Relaxed crystal structures

Ba2Cu2Cd2S5 (C2/m), relaxed in HSE06:
{"group": "C2/m", "cell": {"a": 14.684, "b": 4.118, "c": 9.287, "beta": 113.59}, "sites": [["Ba", "4i", 0.3301, 0, 0.8065], ["Cu", "4i", 0.3706, 0, 0.4552], ["Cd", "4i", 0.0499, 0, 0.7586], ["S", "2a", 0, 0, 0], ["S", "4i", 0.1294, 0, 0.4346], ["S", "4i", 0.3383, 0, 0.1897]]}

LiBaAgS2 (I-4m2), relaxed in HSE06:
{"group": "I-4m2", "cell": {"a": 4.031, "c": 13.303}, "sites": [["Ba", "2a", 0, 0, 0], ["Ag", "2c", 0, 0.5, 0.25], ["Li", "2d", 0, 0.5, 0.75], ["S", "4e", 0, 0, 0.3695]]}

Li2BaAg2S3 (P-4m2), relaxed in HSE06:
{"group": "P-4m2", "cell": {"a": 4.089, "c": 9.701}, "sites": [["Ba", "1a", 0, 0, 0], ["S", "1d", 0, 0, 0.5], ["S", "2f", 0.5, 0.5, 0.1788], ["Ag", "2g", 0, 0.5, 0.3362], ["Li", "2g", 0, 0.5, 0.6551]]}

LiBaAgS2 (P4/nmm), relaxed in HSE06:
{"group": "P4/nmm", "origin": 2, "cell": {"a": 4.034, "c": 13.23}, "sites": [["Ag", "2a", 0.75, 0.25, 0], ["Li", "2b", 0.75, 0.25, 0.5], ["Ba", "2c", 0.25, 0.25, 0.7408], ["S", "2c", 0.25, 0.25, 0.1331], ["S", "2c", 0.25, 0.25, 0.3949]]}

NaBaAgS2 (I-4m2), relaxed in HSE06:
{"group": "I-4m2", "cell": {"a": 4.141, "c": 13.718}, "sites": [["Ba", "2a", 0, 0, 0], ["Ag", "2c", 0, 0.5, 0.25], ["Na", "2d", 0, 0.5, 0.75], ["S", "4e", 0, 0, 0.3745]]}

Li3BaAgS3 (Pmm2), relaxed in HSE06:
{"group": "Pmm2", "cell": {"a": 4.031, "b": 4.032, "c": 9.482}, "sites": [["Ba", "1a", 0, 0, 0], ["S", "1d", 0.5, 0.5, 0.1821], ["Ag", "1b", 0, 0.5, 0.3479], ["Li", "1c", 0.5, 0, 0.3527], ["S", "1a", 0, 0, 0.5178], ["Li", "1b", 0, 0.5, 0.661], ["Li", "1c", 0.5, 0, 0.6615], ["S", "1d", 0.5, 0.5, 0.8092]]}

BaAg2ZrS4 (I222), relaxed in HSE06:
{"group": "I222", "cell": {"a": 7.381, "b": 6.654, "c": 8.355}, "sites": [["Ba", "2a", 0, 0, 0], ["Zr", "2c", 0, 0, 0.5], ["Ag", "4j", 0, 0.5, 0.3214], ["S", "8k", 0.1929, 0.2003, 0.3292]]}

BaAg2PbS4 (I222), relaxed in HSE06:
{"group": "I222", "cell": {"a": 7.354, "b": 6.917, "c": 8.276}, "sites": [["Ba", "2a", 0, 0, 0], ["Pb", "2c", 0, 0, 0.5], ["Ag", "4j", 0, 0.5, 0.3087], ["S", "8k", 0.1911, 0.2102, 0.3241]]}
